Relaxed structures from a DFT study of N2O adsorbed on bare RuAl(110)

They can include metastable forms and reference structures, such as a clean host or a free molecule. Learned potentials proposed many of the starting structures, and made any amorphous part.

A slab (Al32N2ORu32), relaxed in r2SCAN+rVV10 with the first 32 atoms held:
67
Lattice="11.9071 0 0 -5.9535 8.4196 0 0 0 23" pbc="T T F"
Al 1.488 0 5
Al 4.465 0 5
Al 7.442 0 5
Al 10.419 0 5
Ru 0 2.105 5
Ru 2.977 2.105 5
Ru 5.954 2.105 5
Ru 8.93 2.105 5
Al -1.488 4.21 5
Al 1.488 4.21 5
Al 4.465 4.21 5
Al 7.442 4.21 5
Ru -2.977 6.315 5
Ru 0 6.315 5
Ru 2.977 6.315 5
Ru 5.954 6.315 5
Ru 0 0 7.105
Ru 2.977 0 7.105
Ru 5.954 0 7.105
Ru 8.93 0 7.105
Al -1.488 2.105 7.105
Al 1.488 2.105 7.105
Al 4.465 2.105 7.105
Al 7.442 2.105 7.105
Ru -2.977 4.21 7.105
Ru 0 4.21 7.105
Ru 2.977 4.21 7.105
Ru 5.954 4.21 7.105
Al -4.465 6.315 7.105
Al -1.488 6.315 7.105
Al 1.488 6.315 7.105
Al 4.465 6.315 7.105
Al 1.488 0.002 9.165
Al 7.45 0.001 9.171
Ru 0 2.097 9.203
Ru 2.972 2.104 9.187
Ru 5.954 2.094 9.18
Ru 8.934 2.108 9.194
Al -1.479 4.223 9.165
Al 1.481 4.22 9.177
Al 4.468 4.196 9.169
Al 7.436 4.196 9.19
Ru -2.991 6.311 9.224
Ru 0.002 6.319 9.187
Ru 2.986 6.312 9.218
Ru 5.958 6.316 9.245
Al -1.496 8.416 9.194
Al 4.466 8.414 9.202
Al 1.48 2.218 11.246
Ru 2.886 0.029 11.316
Ru 5.996 0.013 11.264
Al 4.428 2.042 11.279
Al 7.447 2.118 11.288
Al -1.452 2.15 11.265
Ru 5.903 4.111 11.286
Ru -2.917 4.163 11.272
Ru 2.982 4.197 11.267
Ru -0.022 4.259 11.279
Al 4.468 6.2 11.3
Al 1.498 6.319 11.312
Al -1.482 6.367 11.283
Ru 8.968 0.038 11.364
Ru 0.029 0.063 11.407
Al 7.426 6.083 11.363
O -4.428 7.492 12.442
N 4.477 7.604 12.696
N 10.416 0.416 12.872

A slab (Al32N2ORu32), relaxed in r2SCAN+rVV10 with the first 32 atoms held:
67
Lattice="11.9071 0 0 -5.9535 8.4196 0 0 0 23" pbc="T T F"
Al 1.488 0 5
Al 4.465 0 5
Al 7.442 0 5
Al 10.419 0 5
Ru 0 2.105 5
Ru 2.977 2.105 5
Ru 5.954 2.105 5
Ru 8.93 2.105 5
Al -1.488 4.21 5
Al 1.488 4.21 5
Al 4.465 4.21 5
Al 7.442 4.21 5
Ru -2.977 6.315 5
Ru 0 6.315 5
Ru 2.977 6.315 5
Ru 5.954 6.315 5
Ru 0 0 7.105
Ru 2.977 0 7.105
Ru 5.954 0 7.105
Ru 8.93 0 7.105
Al -1.488 2.105 7.105
Al 1.488 2.105 7.105
Al 4.465 2.105 7.105
Al 7.442 2.105 7.105
Ru -2.977 4.21 7.105
Ru 0 4.21 7.105
Ru 2.977 4.21 7.105
Ru 5.954 4.21 7.105
Al -4.465 6.315 7.105
Al -1.488 6.315 7.105
Al 1.488 6.315 7.105
Al 4.465 6.315 7.105
Al 4.457 0 9.18
Al 7.451 0.022 9.203
Al 10.412 0.009 9.206
Ru 0.012 2.107 9.192
Ru 2.97 2.11 9.187
Ru 5.949 2.101 9.185
Ru 8.933 2.101 9.2
Al -1.483 4.212 9.185
Al 1.486 4.212 9.185
Al 4.467 4.215 9.183
Al 7.439 4.206 9.214
Ru -2.979 6.314 9.182
Ru 0.009 6.318 9.214
Ru 2.967 6.317 9.22
Ru 5.955 6.319 9.183
Al -4.461 8.409 9.181
Al 1.496 2.019 11.243
Ru 5.896 0.087 11.269
Al -1.435 2.088 11.276
Al 4.41 2.114 11.284
Al 7.439 2.165 11.293
Ru -2.91 4.2 11.281
Ru 0.028 4.178 11.344
Ru 2.949 4.184 11.331
Ru 5.889 4.206 11.286
Al 7.448 6.244 11.303
Al -1.489 6.329 11.255
Al 4.465 6.342 11.254
Al 1.481 6.527 11.296
Ru -5.912 8.381 11.269
Ru -2.977 8.386 11.282
Ru 8.945 0.083 11.448
O 1.501 5.103 12.375
N 3.005 8.235 13.388
N 3.006 8.115 14.493

A slab (Al32N2ORu32), relaxed in rev-vdW-DF2 with the first 32 atoms held:
67
Lattice="11.9714 0 0 -5.9857 8.465 0 0 0 23.1242" pbc="T T F"
Al 1.496 0 5.027
Al 4.489 0 5.027
Al 7.482 0 5.027
Al 10.475 0 5.027
Ru 0 2.116 5.027
Ru 2.993 2.116 5.027
Ru 5.986 2.116 5.027
Ru 8.978 2.116 5.027
Al -1.496 4.233 5.027
Al 1.496 4.233 5.027
Al 4.489 4.233 5.027
Al 7.482 4.233 5.027
Ru -2.993 6.349 5.027
Ru 0 6.349 5.027
Ru 2.993 6.349 5.027
Ru 5.986 6.349 5.027
Ru 0 0 7.143
Ru 2.993 0 7.143
Ru 5.986 0 7.143
Ru 8.978 0 7.143
Al -1.496 2.116 7.143
Al 1.496 2.116 7.143
Al 4.489 2.116 7.143
Al 7.482 2.116 7.143
Ru -2.993 4.233 7.143
Ru 0 4.233 7.143
Ru 2.993 4.233 7.143
Ru 5.986 4.233 7.143
Al -4.489 6.349 7.143
Al -1.496 6.349 7.143
Al 1.496 6.349 7.143
Al 4.489 6.349 7.143
Al 4.497 0.002 9.232
Al 7.496 -0.001 9.24
Al 10.462 0 9.219
Ru 5.994 2.115 9.241
Ru 8.979 2.123 9.235
Al -1.5 4.242 9.226
Al 1.499 4.225 9.221
Al 4.488 4.225 9.227
Al 7.484 4.242 9.22
Ru 2.994 6.34 9.236
Ru 0.007 6.351 9.242
Al 1.481 0.003 9.29
Ru -0.01 2.103 9.253
Ru 2.995 2.095 9.252
Ru -2.992 6.375 9.251
Ru 5.977 6.364 9.252
Ru 5.993 0.002 11.312
Al 1.48 2.148 11.326
Ru 2.987 4.236 11.322
Ru 5.996 4.202 11.317
Ru 8.968 4.231 11.316
Ru 0.007 4.266 11.31
Al 7.472 6.323 11.327
Ru 3.047 8.461 11.329
Ru 2.989 0.005 11.419
Al 4.494 2.114 11.363
Al 7.504 2.084 11.381
Al -1.5 2.15 11.358
Al 4.492 6.315 11.357
Al -1.497 6.354 11.366
Al 1.512 6.379 11.381
Ru 11.965 0 11.546
N 0.609 0.009 13.338
O -3.16 8.444 13.46
N -4.394 8.464 14.047

A slab (Al32N2ORu32), relaxed in vdW-DF2 with the first 32 atoms held:
67
Lattice="12.2309 0 0 -6.1155 8.6486 0 0 0 23.6256" pbc="T T F"
Al 1.528 0 5.136
Al 4.586 0 5.136
Al 7.644 0 5.136
Al 10.702 0 5.136
Ru 0 2.162 5.136
Ru 3.058 2.162 5.136
Ru 6.116 2.162 5.136
Ru 9.173 2.162 5.136
Al -1.529 4.324 5.136
Al 1.529 4.324 5.136
Al 4.586 4.324 5.136
Al 7.644 4.324 5.136
Ru -3.058 6.487 5.136
Ru 0 6.487 5.136
Ru 3.058 6.487 5.136
Ru 6.116 6.487 5.136
Ru 0 0 7.298
Ru 3.058 0 7.298
Ru 6.116 0 7.298
Ru 9.173 0 7.298
Al -1.528 2.162 7.298
Al 1.529 2.162 7.298
Al 4.586 2.162 7.298
Al 7.644 2.162 7.298
Ru -3.058 4.324 7.298
Ru 0 4.324 7.298
Ru 3.058 4.324 7.298
Ru 6.116 4.324 7.298
Al -4.586 6.487 7.298
Al -1.528 6.487 7.298
Al 1.529 6.487 7.298
Al 4.586 6.487 7.298
Ru 0.006 2.142 9.442
Ru 6.11 2.163 9.429
Ru 9.171 2.157 9.426
Al -1.527 4.317 9.427
Al 1.531 4.323 9.416
Al 4.59 4.332 9.429
Al 7.644 4.324 9.42
Ru -0.005 6.484 9.427
Ru 3.056 6.49 9.426
Ru 6.123 6.509 9.445
Al -1.53 8.648 9.433
Al 1.538 0 9.475
Al 10.713 0 9.47
Ru 3.065 2.136 9.458
Ru -3.053 6.513 9.46
Al 1.519 8.647 9.454
Ru 6.047 0.005 11.576
Ru 9.161 0.002 11.572
Al 7.623 2.121 11.613
Al -1.52 2.152 11.592
Al 1.541 2.167 11.56
Al 4.582 2.218 11.585
Ru 0.023 4.329 11.557
Ru 6.132 4.321 11.561
Ru 9.163 4.29 11.56
Ru 3.036 4.361 11.563
Al -1.529 6.436 11.582
Al -4.575 6.473 11.568
Al 1.503 6.54 11.609
Al 4.593 6.495 11.593
Ru -6.077 8.647 11.752
Ru 3.146 0.001 12.077
N 12.177 0.015 13.808
O -3.051 8.646 13.82
N 12.122 0.019 14.923

A slab (Al32N2ORu32), relaxed in rev-vdW-DF2 with the first 32 atoms held:
67
Lattice="11.9714 0 0 -5.9857 8.465 0 0 0 23.1242" pbc="T T F"
Al 1.496 0 5.027
Al 4.489 0 5.027
Al 7.482 0 5.027
Al 10.475 0 5.027
Ru 0 2.116 5.027
Ru 2.993 2.116 5.027
Ru 5.986 2.116 5.027
Ru 8.978 2.116 5.027
Al -1.496 4.233 5.027
Al 1.496 4.233 5.027
Al 4.489 4.233 5.027
Al 7.482 4.233 5.027
Ru -2.993 6.349 5.027
Ru 0 6.349 5.027
Ru 2.993 6.349 5.027
Ru 5.986 6.349 5.027
Ru 0 0 7.143
Ru 2.993 0 7.143
Ru 5.986 0 7.143
Ru 8.978 0 7.143
Al -1.496 2.116 7.143
Al 1.496 2.116 7.143
Al 4.489 2.116 7.143
Al 7.482 2.116 7.143
Ru -2.993 4.233 7.143
Ru 0 4.233 7.143
Ru 2.993 4.233 7.143
Ru 5.986 4.233 7.143
Al -4.489 6.349 7.143
Al -1.496 6.349 7.143
Al 1.496 6.349 7.143
Al 4.489 6.349 7.143
Al 4.48 0.001 9.217
Al 7.494 0.023 9.25
Al 10.466 0.009 9.249
Ru 0.012 2.118 9.241
Ru 2.986 2.123 9.238
Ru 5.981 2.115 9.234
Ru 8.98 2.114 9.248
Al -1.487 4.234 9.226
Al 1.494 4.236 9.229
Al 4.487 4.239 9.226
Ru -2.994 6.346 9.232
Ru 5.987 6.355 9.233
Al -4.484 8.456 9.222
Al 7.479 4.229 9.254
Ru 0.009 6.353 9.264
Ru 2.982 6.354 9.27
Ru 5.917 0.092 11.307
Al 1.504 2.025 11.328
Ru -2.927 4.224 11.317
Ru 5.926 4.23 11.324
Al -1.491 6.36 11.341
Al 4.482 6.372 11.336
Ru -5.945 8.422 11.308
Ru -2.988 8.429 11.319
Al -1.439 2.103 11.355
Al 4.43 2.134 11.375
Al 7.476 2.175 11.377
Ru 0.027 4.193 11.385
Ru 2.962 4.204 11.373
Al 7.49 6.282 11.391
Al 1.487 6.581 11.374
Ru 9.003 0.088 11.498
O 1.505 5.125 12.431
N 3.038 8.332 13.447
N 3.046 8.237 14.564

A slab (Al32N2ORu32), relaxed in vdW-DF2 with the first 32 atoms held:
67
Lattice="12.2309 0 0 -6.1155 8.6486 0 0 0 23.6256" pbc="T T F"
Al 1.528 0 5.136
Al 4.586 0 5.136
Al 7.644 0 5.136
Al 10.702 0 5.136
Ru 0 2.162 5.136
Ru 3.058 2.162 5.136
Ru 6.116 2.162 5.136
Ru 9.173 2.162 5.136
Al -1.529 4.324 5.136
Al 1.529 4.324 5.136
Al 4.586 4.324 5.136
Al 7.644 4.324 5.136
Ru -3.058 6.487 5.136
Ru 0 6.487 5.136
Ru 3.058 6.487 5.136
Ru 6.116 6.487 5.136
Ru 0 0 7.298
Ru 3.058 0 7.298
Ru 6.116 0 7.298
Ru 9.173 0 7.298
Al -1.528 2.162 7.298
Al 1.529 2.162 7.298
Al 4.586 2.162 7.298
Al 7.644 2.162 7.298
Ru -3.058 4.324 7.298
Ru 0 4.324 7.298
Ru 3.058 4.324 7.298
Ru 6.116 4.324 7.298
Al -4.586 6.487 7.298
Al -1.528 6.487 7.298
Al 1.529 6.487 7.298
Al 4.586 6.487 7.298
Al 4.575 0.001 9.417
Ru 0.014 2.164 9.434
Ru 3.05 2.17 9.433
Ru 6.112 2.164 9.426
Ru 9.174 2.159 9.443
Al -1.515 4.328 9.425
Al 1.527 4.33 9.425
Al 4.58 4.333 9.429
Ru -3.059 6.484 9.426
Ru 6.115 6.493 9.427
Al -4.58 8.638 9.421
Al 7.661 0.029 9.452
Al 10.688 0.012 9.452
Al 7.641 4.323 9.453
Ru 0.013 6.493 9.47
Ru 3.044 6.499 9.479
Ru 6.046 0.109 11.555
Al -1.466 2.145 11.587
Al 1.536 2.063 11.564
Al 4.521 2.177 11.615
Al 7.642 2.232 11.616
Ru -2.987 4.319 11.563
Ru 0.016 4.268 11.631
Ru 3.032 4.279 11.625
Ru 6.053 4.32 11.572
Al 7.653 6.41 11.635
Al -1.524 6.508 11.576
Al 4.581 6.513 11.572
Al 1.521 6.769 11.632
Ru -6.072 8.599 11.552
Ru -3.057 8.609 11.572
Ru 9.204 0.107 11.776
O 1.529 5.293 12.655
N 3.125 8.589 13.803
N 3.14 8.527 14.921
